Relaxed structures: amorphous SiO2/HfO2 with an oxide layer of 50% Al and 50% Yb

Each slab has the added oxide between SiO2 below and HfO2 above. Learned potentials melted, quenched and relaxed it. DFT then relaxed only its middle, for up to 12 steps.

A slab (Al4Hf24O108Si24Yb4), relaxed in r2SCAN:
164
Lattice="10.5 0 0 0 10.5 0 0 0 29" pbc="T T F"
O 4.412 6.795 5.349
O 7.144 5.593 5.45
O 6.762 8.245 5.488
O 9.366 8.758 5.497
O 7.743 0.365 5.683
O 1.712 7.989 5.679
O 9.973 4.476 5.931
O 1.966 5.513 5.885
Si 6.051 6.814 5.864
Si 2.872 6.86 6.069
Si 7.913 9.271 6.077
O 7.751 3.126 6.228
Si 8.308 4.665 6.253
Si 0.274 8.526 6.317
O 5.55 1.588 6.358
Si 7.18 1.645 6.558
Si 0.908 4.649 6.79
O 0.64 10.018 6.808
O 3.124 0.401 6.909
O 1.903 3.441 7.313
Si 4.538 0.977 7.476
O 5.881 6.712 7.476
O 10.245 7.582 7.516
O 3.268 7.054 7.647
O 8.402 5.485 7.651
O 7.734 9.245 7.726
Si 1.796 0.036 7.779
O 4.245 4.676 7.851
O 7.498 1.3 8.136
O 0.429 5.288 8.223
Si 4.544 6.226 8.233
Si 3.195 3.532 8.325
Si 9.655 6.299 8.301
O 5.365 10.351 8.326
O 4.045 2.17 8.434
O 1.057 1.199 8.673
Si 6.973 10.341 8.684
O 2.264 9.379 8.824
O 2.714 3.995 9.817
O 4.672 6.415 9.826
O 9.28 6.547 9.809
Si 0.591 1.371 10.204
O 7.325 10.119 10.227
O 9.548 0.945 10.258
Si 2.069 9.334 10.459
O 0.706 2.834 10.855
O 7.041 6.704 10.913
O 1.037 8.147 10.851
O 1.465 0.259 11.003
Si 1.694 4.125 11.071
O 0.89 5.549 11.089
Si 5.6 5.95 11.071
Si 8.496 6.076 11.138
Si 8.313 0.524 11.164
O 5.754 4.362 11.199
O 3.441 9.187 11.321
O 7.439 1.798 11.674
O 8.402 4.579 11.7
Si 0.609 6.94 11.848
Al 7.028 3.493 12.016
O 9.433 6.996 12.193
O 5.085 6.62 12.446
O 2.32 4.086 12.531
O 8.659 10.272 12.555
Si 3.764 9.777 12.809
O 4.868 0.401 12.871
O 1.144 7.177 13.331
O 6.777 8.672 13.461
Yb 6.805 0.649 13.586
Si 5.579 7.603 13.631
O 6.493 3.015 13.661
O 2.415 10.085 13.669
O 4.19 8.492 13.804
Yb 8.922 8.464 13.838
Al 2.536 4.392 14.215
O 3.593 2.955 14.445
Yb 2.145 1.406 14.686
Yb 2.28 8.033 14.824
O 3.143 5.881 14.91
O 5.82 6.721 14.94
O 0.13 9.388 15.023
O 1.125 3.546 15.052
Hf 5.375 3.028 15.264
O 8.28 0.251 15.41
O 5.949 1.175 15.561
O 8.404 7.864 15.775
O 0.126 1.373 15.877
Si 9.801 10.409 15.952
Si 0.176 3.017 16.252
O 6.406 4.397 16.264
Hf 4.756 6.05 16.399
O 2.845 0.891 16.486
O 9.215 3.579 16.492
O 3.559 7.705 16.651
O 3.94 4.206 16.771
Hf 7.01 0.654 17.165
O 9.445 9.887 17.454
Hf 8.084 7.815 17.631
O 1.055 3.083 17.669
Hf 7.827 4.46 17.715
O 9.098 6.03 17.794
O 6.492 6.369 17.84
O 5.126 1.04 17.977
O 1.524 6.072 17.997
O 6.723 9.371 17.988
O 1.675 9.459 18.019
O 7.267 2.442 18.065
Hf 3.132 0.597 18.332
Hf 2.722 4.356 18.334
Hf 2.8 7.822 18.491
O 4.045 6.037 18.858
O 3.667 2.701 19.099
O 4.082 9.328 19.078
O 9.479 7.979 19.239
Hf 10.473 6.081 19.319
Hf 0.076 9.717 19.297
O 9.537 0.936 19.438
Hf 5.662 2.421 19.401
O 9.335 4.175 19.369
Hf 0.022 2.598 19.499
Al 5.727 6.143 19.565
Al 5.799 9.452 19.619
O 6.419 4.422 19.668
O 1.587 0.878 19.798
O 1.411 4.304 19.939
O 6.469 0.648 19.994
O 1.396 7.737 19.956
O 6.416 7.771 19.976
O 0.199 2.545 21.52
O 5.445 2.546 21.544
O 0.197 6.043 21.52
O 5.444 6.045 21.542
O 0.197 9.544 21.52
O 5.444 9.544 21.544
O 2.727 2.538 21.729
O 7.972 2.547 21.727
O 2.725 6.04 21.726
O 7.971 6.045 21.728
O 2.726 9.54 21.729
O 7.969 9.546 21.73
Hf 1.612 0.789 22.008
Hf 6.856 0.796 22.025
Hf 1.612 4.289 22.005
Hf 6.856 4.295 22.026
Hf 1.611 7.79 22.005
Hf 6.856 7.794 22.025
Hf 4.192 2.538 23.127
Hf 9.449 2.544 23.107
Hf 4.191 6.039 23.125
Hf 9.449 6.043 23.107
Hf 4.192 9.539 23.127
Hf 9.448 9.543 23.107
O 0.239 0.794 23.475
O 3.043 0.789 23.548
O 5.487 0.793 23.499
O 8.301 0.797 23.542
O 0.242 4.291 23.476
O 3.044 4.289 23.543
O 5.487 4.293 23.501
O 8.302 4.296 23.543
O 0.241 7.794 23.474
O 3.044 7.788 23.543
O 5.487 7.79 23.5
O 8.302 7.794 23.542

A slab (Al4Hf24O108Si24Yb4), relaxed in r2SCAN:
164
Lattice="10.5 0 0 0 10.5 0 0 0 29" pbc="T T F"
O 4.008 6.889 5.409
O 0.987 2.714 5.547
O 1.86 5.415 5.535
O 1.375 8.033 5.593
O 0.278 0.039 5.739
O 5.607 4.732 5.779
O 6.736 7.254 5.794
O 9.162 8.438 5.947
Si 2.464 6.873 6.006
O 5.872 1.86 6.13
Si 5.41 6.345 6.103
Si 0.933 4.253 6.168
Si 0.179 8.973 6.246
O 9.908 4.815 6.274
Si 1.073 1.298 6.399
O 6.916 9.828 6.393
O 2.594 0.757 6.62
Si 6.163 3.413 6.596
O 7.766 3.491 6.615
Si 7.649 8.38 6.585
Si 6.219 0.589 7.127
Si 8.824 4.387 7.415
O 2.664 7.051 7.626
O 1.383 4.031 7.698
O 5.21 6.527 7.702
O 4.829 0.07 7.823
O 0.377 8.959 7.844
O 0.527 1.597 7.928
Si 3.307 0.58 8.075
O 5.564 3.476 8.097
O 8.032 5.595 8.095
O 7.292 1.156 8.239
O 7.77 8.082 8.195
Si 3.836 6.4 8.553
O 3.392 2.081 8.697
Si 0.557 3.048 8.677
O 9.531 3.603 8.655
O 3.46 4.846 8.675
Si 4.21 3.451 8.961
O 2.446 10.055 9.037
Si 7.809 6.773 9.215
Si 1.104 9.195 9.272
Si 7.65 1.232 9.804
O 3.925 7.096 9.984
O 1.13 7.877 10.119
O 0.997 2.599 10.155
O 6.448 6.711 10.156
O 9.151 1.479 10.266
O 8.95 6.64 10.374
O 0.423 10.247 10.413
O 7.124 10.312 10.406
O 6.838 2.425 10.527
O 4.487 3.425 10.571
Si 0.168 1.326 10.78
Si 5.165 7.22 11.008
Si 5.5 2.507 11.41
O 5.279 8.772 11.433
Si 6.058 10.141 11.59
O 5.007 0.927 11.662
Si 8.81 6.472 12.05
Yb 0.469 8.373 12.029
O 0.483 1.525 12.339
O 4.739 6.459 12.422
O 7.766 5.367 12.48
O 8.384 8.007 12.452
O 10.336 6.32 12.69
O 2.314 8.34 12.775
O 5.721 3.015 12.918
O 6.781 10.298 13.035
Al 3.204 7.019 13.293
O 9.859 9.944 13.326
Al 8.198 9.324 13.583
Si 10.313 0.959 13.691
Yb 6.156 4.971 13.691
O 8.983 1.81 14.034
O 2.215 5.682 13.984
Yb 5.374 1.215 14.209
Al 0.336 5.852 14.607
O 0.814 1.088 14.936
O 3.447 1.595 14.868
O 3.861 7.535 14.958
O 4.623 4.503 15.136
O 9.376 6.636 15.132
O 7.843 9.145 15.226
O 7.268 4.131 15.285
O 10.498 4.104 15.426
Hf 8.823 3.027 15.537
O 5.065 9.918 15.569
Si 2.239 0.961 15.712
Hf 3.169 5.627 15.795
Si 3.815 8.919 15.838
O 6.677 1.652 15.904
Al 8.244 7.631 15.912
O 2.492 9.834 15.851
O 1.338 6.68 16.075
O 6.73 6.804 16.329
Yb 5.769 3.67 16.854
O 1.964 1.655 17.213
O 2.386 4.457 17.172
Hf 5.979 0.349 17.251
O 9.546 2.22 17.274
O 9.142 8.147 17.403
O 4.037 8.341 17.38
O 4.628 1.785 17.541
Hf 0.679 3.506 17.623
O 4.581 5.495 17.572
Hf 0.453 7.243 17.747
O 10.171 5.244 17.877
Hf 5.761 7.154 17.958
O 7.415 4.024 18.156
O 6.595 9.072 18.195
O 1.3 8.969 18.346
O 6.975 1.165 18.709
Hf 3.271 1.827 19.001
O 1.97 6.632 18.996
Hf 8.724 1.702 19.099
Hf 3.208 5.064 19.099
Hf 8.594 5.205 19.135
O 7.246 6.786 19.221
Hf 2.966 8.546 19.174
Hf 8.345 8.617 19.154
O 1.85 3.348 19.271
O 3.898 10.412 19.462
O 4.409 3.426 19.597
O 9.653 3.437 19.648
O 9.717 7.073 19.639
O 9.414 10.39 19.555
O 4.396 6.967 19.651
O 8.431 1.682 21.245
O 8.435 5.184 21.242
O 8.431 8.693 21.242
O 3.181 1.679 21.256
O 3.181 5.178 21.256
O 3.177 8.686 21.257
O 0.463 1.683 21.448
O 0.463 5.181 21.444
O 5.709 5.184 21.442
O 0.46 8.685 21.449
O 5.707 8.683 21.443
O 5.709 1.681 21.45
Hf 4.595 3.431 21.736
Hf 9.848 3.431 21.727
Hf 4.594 6.932 21.737
Hf 9.85 6.933 21.725
Hf 4.592 10.432 21.739
Hf 9.846 10.435 21.73
Hf 1.932 1.68 22.842
Hf 7.186 1.681 22.833
Hf 1.931 5.178 22.84
Hf 7.185 5.184 22.827
Hf 1.93 8.682 22.843
Hf 7.184 8.684 22.828
O 3.229 3.428 23.212
O 8.479 3.434 23.198
O 3.229 6.931 23.212
O 8.482 6.936 23.195
O 3.228 10.431 23.218
O 8.48 10.435 23.205
O 0.784 3.433 23.263
O 6.039 3.436 23.258
O 0.787 6.93 23.258
O 6.04 6.934 23.256
O 0.785 10.433 23.263
O 6.038 10.43 23.261

A slab (Al4Hf24O108Si24Yb4), relaxed in r2SCAN:
164
Lattice="10.5 0 0 0 10.5 0 0 0 29" pbc="T T F"
O 7.545 0.778 5.397
O 10.329 0.141 5.513
O 1.851 8.677 5.625
O 4.796 1.503 5.741
O 2.401 5.958 5.843
O 2.276 0.732 5.891
O 6.737 3.185 5.909
Si 8.825 0.057 6.125
O 4.416 7.71 6.126
O 8.548 8.969 6.12
Si 6.364 1.635 6.154
Si 1.202 10.078 6.218
O 6.147 5.694 6.321
Si 2.773 7.508 6.278
O 2.776 3.269 6.401
Si 3.366 1.736 6.508
Si 2.027 4.667 6.811
O 0.393 4.509 6.857
Si 6.69 4.343 7.021
O 9.346 6.672 7.061
Si 5.548 6.995 7.082
Si 8.456 7.984 7.386
O 8.212 4.478 7.564
O 6.854 7.806 7.594
O 8.913 0.657 7.657
O 6.475 1.238 7.736
Si 9.656 5.201 7.672
O 0.888 9.844 7.809
O 2.497 7.604 7.878
O 3.584 1.217 8.023
O 5.593 3.934 8.164
O 2.55 5.073 8.299
O 4.798 6.534 8.443
Si 7.773 1.135 8.72
O 9.142 8.653 8.691
Si 3.217 6.475 8.789
Si 0.05 9.358 9.111
O 10.115 5.268 9.22
O 8.685 2.312 9.359
Si 3.716 1.325 9.613
Si 5.45 3.78 9.789
O 7.317 0.169 9.948
O 10.267 0.276 9.968
O 4.197 2.815 10.011
O 4.76 0.209 10.117
O 0.77 8.272 10.056
O 2.976 6.85 10.316
O 2.351 1.132 10.45
Si 9.813 1.768 10.418
O 5.197 5.203 10.52
O 0.29 3.078 10.589
O 6.693 3.091 10.616
Si 10.396 4.698 10.718
Si 6.077 10.374 10.971
Si 1.589 7.277 11.075
O 0.923 5.784 11.311
O 6.02 8.998 11.724
O 8.856 1.709 11.809
O 9.165 4.678 11.771
Si 7.307 2.325 11.916
Si 2.212 1.268 12.067
Si 5.354 5.436 12.111
O 6.27 1.067 12.196
O 6.907 5.653 12.42
O 1.872 8.018 12.432
O 0.765 0.691 12.527
O 2.36 2.829 12.561
O 3.33 0.375 12.812
O 4.721 4.097 12.763
O 4.741 6.753 12.902
Si 8.153 4.821 13.029
O 7.47 3.292 13.196
Al 6.135 8.084 13.217
Si 3.353 3.635 13.535
O 7.698 7.836 13.777
Yb 1.749 9.446 13.928
Hf 9.859 1.277 14.002
Yb 4.962 0.62 14.202
O 2.771 4.958 14.204
O 8.733 5.284 14.432
Al 3.735 6.368 14.395
O 8.39 0.202 14.491
O 5.392 9.059 14.528
O 3.889 2.618 14.69
O 0.046 8.34 14.977
O 0.766 0.544 15.147
O 9.798 2.883 15.06
O 2.649 7.586 15.095
O 3.342 10.259 15.341
Yb 8.468 8.759 15.368
O 5.032 6.591 15.586
O 5.739 1.579 16.143
Hf 9.443 4.428 16.115
Hf 4.171 8.544 16.121
Al 4.507 2.85 16.321
Hf 0.917 7.5 16.479
O 0.588 5.501 16.652
Yb 2.073 0.742 16.796
O 7.322 7.602 16.954
O 4.966 4.308 17.182
O 2.046 9.013 17.198
O 7.744 4.777 17.262
Hf 6.006 6.136 17.428
O 3.287 2.416 17.518
O 4.87 9.832 17.54
O 8.055 10.098 17.46
O 9.841 8.144 17.69
O 4.226 7.286 17.827
Hf 6.339 0.744 17.888
O 10.035 3.564 17.911
O 0.516 0.44 18.138
Al 9.318 0.553 18.353
O 8.135 1.845 18.565
Hf 0.846 5.036 18.733
O 1.292 6.979 18.707
Hf 7.957 8.441 18.768
Hf 8.152 3.807 19.017
O 5.463 1.922 19.103
Hf 4.397 3.533 19.059
Hf 0.957 8.987 19.053
O 6.328 7.275 19.192
Hf 4.661 8.645 19.198
O 2.649 4.542 19.514
O 6.197 4.577 19.474
O 6.383 9.814 19.525
O 2.806 9.629 19.616
O 9.507 9.775 19.636
O 9.566 5.136 19.678
O 0.947 3.408 21.237
O 4.448 3.408 21.234
O 7.951 3.41 21.232
O 0.94 8.659 21.229
O 4.449 8.658 21.229
O 7.959 8.66 21.229
O 0.947 0.686 21.424
O 4.449 0.683 21.425
O 7.95 0.686 21.421
O 0.946 5.934 21.425
O 4.447 5.933 21.426
O 7.948 5.936 21.421
Hf 2.695 4.819 21.719
Hf 6.198 4.819 21.716
Hf 9.696 4.817 21.717
Hf 2.696 10.072 21.713
Hf 6.201 10.071 21.711
Hf 9.698 10.067 21.715
Hf 0.947 2.152 22.819
Hf 4.449 2.155 22.816
Hf 7.95 2.153 22.814
Hf 0.945 7.406 22.814
Hf 4.448 7.405 22.813
Hf 7.95 7.405 22.812
O 2.698 1.006 23.24
O 6.199 1.006 23.239
O 9.698 1.002 23.242
O 2.698 3.448 23.192
O 6.2 3.447 23.187
O 9.694 3.445 23.191
O 2.696 6.259 23.241
O 6.198 6.257 23.24
O 9.695 6.254 23.241
O 2.694 8.698 23.181
O 6.201 8.698 23.181
O 9.699 8.697 23.192

A slab (Al4Hf24O108Si24Yb4), relaxed in r2SCAN:
164
Lattice="10.5 0 0 0 10.5 0 0 0 29" pbc="T T F"
O 3.939 5.173 5.436
O 6.318 6.711 5.413
O 8.316 8.392 5.592
O 9.181 1.003 5.734
O 1.421 1.264 5.667
O 1.202 4.577 5.732
O 3.978 0.631 5.868
O 8.992 4.563 5.93
O 10.44 6.802 5.94
O 5.67 9.144 5.9
O 0.269 9.429 5.868
O 6.534 1.057 6.092
Si 5.37 5.598 6.105
Si 6.825 8.054 6.175
Si 0.126 0.5 6.251
O 6.305 4.277 6.262
Si 2.709 4.539 6.324
Si 9.786 8.22 6.298
Si 10.389 5.257 6.413
Si 5.329 0.082 6.543
Si 2.78 1.459 6.537
O 3.137 3.019 6.621
Si 7.97 1.132 6.815
Si 7.769 4.099 6.92
O 8.038 2.604 7.45
O 4.993 6.322 7.506
O 2.613 5.385 7.708
O 7.034 8.044 7.804
O 0.086 0.824 7.863
O 9.595 8.329 7.914
O 8.042 10.459 7.927
O 2.591 0.856 8.037
O 10.423 5.112 8.047
O 5.168 0.045 8.166
O 7.86 4.992 8.27
Si 3.793 6.082 8.549
Si 8.206 8.943 8.492
Si 1.27 0.757 8.964
Si 9.235 4.966 9.139
O 3.271 7.418 9.297
O 4.487 5.122 9.623
Si 5.17 0.22 9.806
O 1.038 2.03 9.924
O 1.327 9.925 9.878
O 9.454 3.619 9.98
O 8.19 8.812 10.061
O 6.638 0.563 10.341
O 9.033 6.086 10.279
O 4.292 1.447 10.498
O 4.639 9.315 10.47
O 9.146 1.116 10.571
Si 10.142 2.379 10.688
Si 3.712 8.023 10.735
Si 5.041 5.313 11.121
O 6.624 5.418 11.25
Si 1.16 9.428 11.421
Si 7.791 0.854 11.452
Si 8.131 5.907 11.643
O 4.373 6.778 11.617
Si 8.671 8.701 11.606
O 2.441 8.418 11.686
O 10.294 8.632 11.658
Si 4.176 2.356 11.847
O 4.456 3.963 11.767
O 2.612 2.399 12.315
O 0.024 2.533 12.264
O 8.026 7.395 12.262
O 8.06 10.004 12.316
O 7.492 2.063 12.437
O 1.265 0.151 12.453
O 8.835 4.929 12.657
Si 1.265 1.693 12.927
O 4.909 2.002 13.239
Al 6.556 2.088 13.945
Al 8.742 3.97 14.045
O 1.948 5.246 14.039
Yb 3.399 6.873 14.063
Yb 3.283 3.622 14.287
O 4.617 5.201 14.322
O 1.367 1.947 14.488
O 7.152 3.634 14.623
O 5.137 7.846 14.765
O 6.673 0.678 14.954
O 10.079 3.99 15.114
O 9.253 1.21 15.327
Al 0.029 2.296 15.631
Yb 6.171 5.963 15.632
O 7.781 7.353 15.657
Hf 5.654 9.505 15.698
O 4.069 0.14 15.758
O 2.389 7.112 15.899
Hf 1.298 5.405 15.987
O 2.494 3.754 16.167
Al 7.9 0.755 16.324
O 7.181 9.772 17.06
O 10.461 2.66 17.32
O 10.173 5.768 17.304
O 7.539 2.057 17.443
O 7.379 5.482 17.386
O 4.818 5.905 17.378
Hf 8.628 7.334 17.412
O 9.956 8.781 17.405
O 4.825 8.939 17.521
Hf 3.619 0.337 17.687
O 4.74 2.204 17.656
Yb 8.62 3.842 17.78
O 2.279 5.522 17.812
Hf 3.319 7.417 17.961
O 2.273 9.368 18.002
Hf 3.271 3.619 18.123
O 2.292 1.731 18.202
O 7.178 7.51 18.886
Hf 6.036 5.657 19.04
Hf 0.526 8.989 19.019
Hf 6.225 2.068 19.089
Hf 6.207 9.277 19.125
Hf 0.6 2.207 19.153
Hf 0.734 5.645 19.195
O 7.105 3.868 19.313
O 1.846 7.354 19.334
O 4.643 0.278 19.471
O 7.209 0.385 19.51
O 10.332 0.365 19.508
O 1.84 3.835 19.501
O 4.6 4.083 19.543
O 9.851 3.91 19.556
O 4.62 7.313 19.564
O 9.849 7.261 19.555
O 0.559 2.116 21.213
O 5.81 2.117 21.215
O 0.56 5.626 21.211
O 5.81 5.622 21.215
O 0.561 9.123 21.212
O 5.81 9.123 21.215
O 3.282 2.126 21.409
O 8.532 2.127 21.408
O 3.283 5.626 21.409
O 8.531 5.626 21.407
O 3.282 9.125 21.408
O 8.534 9.124 21.408
Hf 4.398 0.376 21.698
Hf 9.648 0.376 21.696
Hf 4.397 3.876 21.701
Hf 9.645 3.877 21.698
Hf 4.397 7.377 21.698
Hf 9.648 7.376 21.696
Hf 1.812 2.123 22.797
Hf 7.062 2.123 22.799
Hf 1.811 5.625 22.797
Hf 7.062 5.625 22.799
Hf 1.812 9.124 22.797
Hf 7.064 9.124 22.798
O 0.518 0.375 23.169
O 2.959 0.375 23.221
O 5.769 0.376 23.171
O 8.21 0.374 23.221
O 0.519 3.877 23.167
O 2.959 3.875 23.225
O 5.769 3.875 23.172
O 8.21 3.877 23.225
O 0.518 7.377 23.169
O 2.959 7.375 23.223
O 5.769 7.379 23.171
O 8.211 7.373 23.223

A slab (Al4Hf24O108Si24Yb4), relaxed in r2SCAN:
164
Lattice="10.5 0 0 0 10.5 0 0 0 29" pbc="T T F"
O 1.486 5.811 5.236
O 1.448 0.438 5.53
O 2.027 2.975 5.492
O 0.643 8.482 5.593
O 9.312 0.175 5.911
O 3.98 1.221 5.907
Si 1.259 4.335 5.95
O 10.128 4.132 5.989
O 6.756 0.891 6.073
Si 1.515 7.2 6.145
Si 2.407 1.551 6.226
O 5.111 9.277 6.154
Si 0.287 9.986 6.152
O 3.102 7.544 6.359
Si 5.26 0.381 6.478
Si 8.188 0.898 6.885
Si 4.492 8.036 7.037
O 8.543 2.497 7.212
Si 9.067 4.085 7.245
O 7.865 5.227 7.166
O 5.612 6.841 7.233
O 1.867 4.511 7.453
O 0.76 6.857 7.552
O 0.387 9.993 7.775
O 2.063 1.444 7.856
Si 6.961 6.324 8.031
O 5.217 0.581 8.079
O 8.077 10.421 8.23
Si 0.943 5.465 8.373
O 10.018 4.666 8.495
O 7.754 7.709 8.464
O 4.125 8.691 8.494
Si 0.948 0.635 8.777
Si 7.753 9.154 9.202
Si 4.861 9.972 9.187
O 10.28 1.703 9.272
O 6.715 5.594 9.458
O 1.593 5.75 9.778
O 6.27 9.431 9.787
O 8.174 3.506 10.086
O 1.46 10.319 10.054
Si 9.215 2.283 10.383
O 8.762 9.137 10.505
O 3.953 10.334 10.468
Si 7.339 4.781 10.716
O 2.735 7.958 10.701
O 8.239 1.094 10.907
Si 2.466 6.386 10.956
Si 2.593 9.573 10.957
O 3.746 5.419 11.15
O 6.074 4.426 11.648
O 10.106 2.676 11.691
O 8.306 5.614 11.736
Si 8.514 10.214 11.712
Si 4.656 4.779 12.347
O 1.534 6.233 12.253
O 2.197 9.766 12.49
O 9.958 0.146 12.633
O 7.48 9.823 12.82
O 4.275 3.327 13.01
Si 9.864 1.859 13.065
Si 8.375 5.763 13.37
Al 0.839 9.646 13.51
O 8.336 2.025 13.617
O 4.492 5.808 13.594
Si 0.805 6.397 13.633
O 9.971 5.467 13.775
O 7.862 7.141 13.944
O 0.379 7.941 13.896
O 7.648 4.534 14.123
O 0.378 2.217 14.198
Si 4.556 2.814 14.534
O 3.963 1.353 14.749
Si 7.695 3.042 14.728
Yb 7.41 8.995 14.699
O 1.716 5.779 14.844
O 6.15 2.64 14.975
Al 3.513 5.508 15.011
O 0.823 10.055 15.17
O 3.853 3.873 15.561
O 5.576 9.452 15.701
Al 4.432 0.353 16.028
O 8.695 2.988 16.038
Yb 0.222 1.288 16.118
Yb 0.075 4.613 16.056
O 3.82 6.71 16.228
O 8.798 9.704 16.15
Yb 0.05 8.321 16.25
O 9.481 6.465 16.427
Al 4.39 8.321 16.383
O 3.211 9.626 16.364
O 1.395 2.98 16.481
O 4.289 1.155 17.675
O 1.639 5.042 17.767
O 1.686 0.966 17.931
O 7.038 1.176 17.925
Hf 2.79 3.038 17.867
O 7.086 4.67 17.931
O 1.723 8.132 17.91
O 7.128 8.062 17.889
O 9.562 1.201 17.988
O 9.612 4.479 18.034
O 4.12 4.647 18.153
Hf 8.318 6.361 18.165
O 4.357 8.212 18.157
O 9.612 8.332 18.174
Hf 8.202 9.935 18.228
Hf 8.188 2.901 18.271
Hf 3.039 6.411 18.354
Hf 2.881 9.912 18.407
Hf 5.572 1.206 19.454
O 1.529 2.988 19.46
Hf 5.643 4.617 19.496
Hf 0.432 4.704 19.53
Hf 0.351 1.173 19.552
Hf 0.441 8.128 19.611
Hf 5.811 8.072 19.568
O 6.769 2.907 19.732
O 6.817 6.353 19.747
O 6.71 9.889 19.66
O 4.252 2.802 19.895
O 1.595 6.426 19.851
O 9.521 6.385 19.875
O 1.46 9.873 19.855
O 4.178 10.091 19.946
O 9.49 2.88 19.971
O 4.29 6.44 19.976
O 9.419 10.049 19.968
O 0.125 1.182 21.61
O 5.378 1.173 21.622
O 0.127 4.68 21.613
O 5.382 4.675 21.619
O 0.129 8.177 21.614
O 5.382 8.167 21.625
O 2.851 1.168 21.806
O 8.097 1.183 21.814
O 2.851 4.667 21.808
O 8.1 4.685 21.819
O 2.855 8.166 21.813
O 8.1 8.18 21.817
Hf 3.967 2.919 22.099
Hf 9.213 2.932 22.098
Hf 3.969 6.416 22.103
Hf 9.215 6.431 22.103
Hf 3.968 9.919 22.104
Hf 9.212 9.932 22.097
Hf 1.378 1.17 23.194
Hf 6.629 1.178 23.207
Hf 1.379 4.668 23.197
Hf 6.628 4.678 23.209
Hf 1.38 8.168 23.198
Hf 6.631 8.175 23.212
O 0.085 2.928 23.57
O 2.527 2.917 23.62
O 5.335 2.927 23.576
O 7.778 2.929 23.629
O 0.083 6.426 23.576
O 2.524 6.415 23.622
O 5.332 6.419 23.584
O 7.777 6.431 23.635
O 0.082 9.931 23.568
O 2.523 9.918 23.621
O 5.332 9.925 23.583
O 7.774 9.929 23.626

A slab (Al4Hf24O108Si24Yb4), relaxed in r2SCAN:
164
Lattice="10.5 0 0 0 10.5 0 0 0 29" pbc="T T F"
O 3.78 10.468 5.314
O 1.109 0.936 5.393
O 9.047 0.356 5.604
O 6.567 9.819 5.573
O 8.426 7.992 5.731
Si 2.573 0.771 6.074
Si 8.095 9.594 6.105
Si 10.237 1.318 6.228
O 10.096 2.97 6.238
O 6.473 6.124 6.23
Si 5.128 10.182 6.239
O 3.135 2.263 6.412
O 8.878 5.301 6.477
Si 7.968 6.648 6.587
O 5.051 3.951 6.758
O 5.435 1.147 6.92
O 4.681 8.892 7.124
Si 4.541 2.48 7.209
Si 9.962 4.317 7.201
Si 5.628 5.337 7.381
O 0.673 5.413 7.48
O 2.347 10.496 7.51
O 8.275 9.634 7.718
O 10.433 0.871 7.783
O 2.32 7.533 7.899
O 4.578 6.407 7.988
Si 3.906 7.888 8.137
O 7.896 7.128 8.156
Si 0.96 6.769 8.374
O 10.276 7.886 8.362
Si 1.273 0.52 8.614
O 9.624 3.639 8.647
O 6.603 4.826 8.579
Si 8.754 8.41 8.67
O 4.354 2.448 8.815
O 1.935 1.753 9.454
O 4.3 8.339 9.658
O 0.963 9.903 9.748
O 1.159 6.288 9.894
Si 3.448 2.018 10.089
Si 6.662 5.05 10.177
O 8.383 8.669 10.183
Si 9.341 3.691 10.266
O 6.247 6.61 10.454
O 8.183 4.772 10.573
O 4.161 0.766 10.75
Si 4.879 7.334 10.79
O 8.925 2.227 10.878
O 3.641 6.136 10.863
O 5.635 4.153 11.004
O 0.079 4.218 11.149
Si 2.053 6.615 11.159
O 3.124 3.168 11.303
Si 1.16 9.505 11.309
O 2.15 8.197 11.422
Si 8.646 9.021 11.733
Al 4.153 4.546 11.752
O 10.252 9.036 11.895
O 7.978 10.483 11.955
O 1.972 0.112 12.143
O 4.92 8.026 12.237
Si 8.656 1.426 12.276
O 1.651 5.745 12.431
Yb 4.089 10.2 12.513
Si 0.255 4.881 12.658
O 8.031 7.977 12.763
O 10.115 1.059 12.957
O 9.617 5.931 13.019
Yb 1.868 2.055 13.073
O 7.673 2.216 13.277
O 4.322 5.454 13.271
O 0.466 3.572 13.543
O 7.07 5.657 13.514
O 3.847 1.424 13.719
Si 8.313 6.64 13.675
Al 4.319 7.263 13.833
O 3.566 8.797 14.14
Al 5.7 5.192 14.433
Si 10.35 0.418 14.519
O 0.726 9.565 14.531
Si 7.34 2.615 14.834
O 5.933 3.511 14.781
O 0.881 1.61 15.037
O 8.938 0.274 15.179
O 8.501 7.063 15.218
O 0.79 5.163 15.333
O 5.155 6.667 15.289
O 8.623 3.372 15.448
Hf 4.525 1.906 15.613
Hf 2.258 9.16 15.68
O 6.661 1.452 15.78
Hf 0.086 3.404 15.85
O 3.351 3.436 15.944
O 3.272 0.347 16.131
O 2.621 7.223 16.061
Al 1.416 5.976 16.727
Hf 8.499 7.352 17.145
Yb 8.399 0.536 17.194
Hf 4.379 6.911 17.285
O 10.013 1.905 17.405
O 5.265 5.06 17.537
O 0.03 6.801 17.485
O 1.52 9.391 17.528
O 9.213 9.12 17.635
O 4.585 1.914 17.656
O 0.686 4.339 17.665
O 6.578 7.783 17.657
O 4.172 8.928 17.767
Hf 3.448 3.784 17.943
O 2.802 5.715 17.938
Hf 3.053 0.302 18.244
O 8.214 5.752 18.432
O 2.223 2.254 18.466
O 6.859 0.019 18.611
Hf 10.105 5.426 19.059
Hf 5.688 8.973 19.127
Hf 0.206 9.13 19.094
Hf 0.375 1.907 19.212
O 7.183 3.459 19.171
Yb 5.957 1.846 19.271
Hf 6.286 5.12 19.257
O 4.928 7.04 19.507
O 1.584 0.133 19.584
O 9.613 0.27 19.627
O 4.451 0.106 19.721
O 4.55 3.751 19.689
O 9.855 3.581 19.785
O 9.889 7.335 19.792
O 0.471 1.919 21.339
O 5.724 1.919 21.345
O 0.474 5.415 21.337
O 5.723 5.42 21.346
O 0.473 8.916 21.339
O 5.726 8.916 21.344
O 3.198 1.922 21.541
O 8.444 1.92 21.533
O 3.196 5.423 21.54
O 8.446 5.423 21.532
O 3.196 8.923 21.541
O 8.448 8.92 21.533
Hf 4.312 0.172 21.832
Hf 9.561 0.172 21.821
Hf 4.312 3.673 21.83
Hf 9.56 3.671 21.819
Hf 4.31 7.174 21.831
Hf 9.562 7.171 21.82
Hf 1.725 1.92 22.925
Hf 6.978 1.919 22.927
Hf 1.724 5.419 22.926
Hf 6.979 5.421 22.927
Hf 1.723 8.92 22.927
Hf 6.98 8.917 22.927
O 0.432 0.17 23.294
O 5.686 0.17 23.302
O 8.127 0.17 23.349
O 0.431 3.671 23.294
O 5.684 3.673 23.302
O 8.125 3.671 23.346
O 0.43 7.171 23.294
O 5.684 7.175 23.301
O 2.872 0.172 23.356
O 2.872 3.671 23.354
O 2.87 7.171 23.355
O 8.127 7.169 23.35
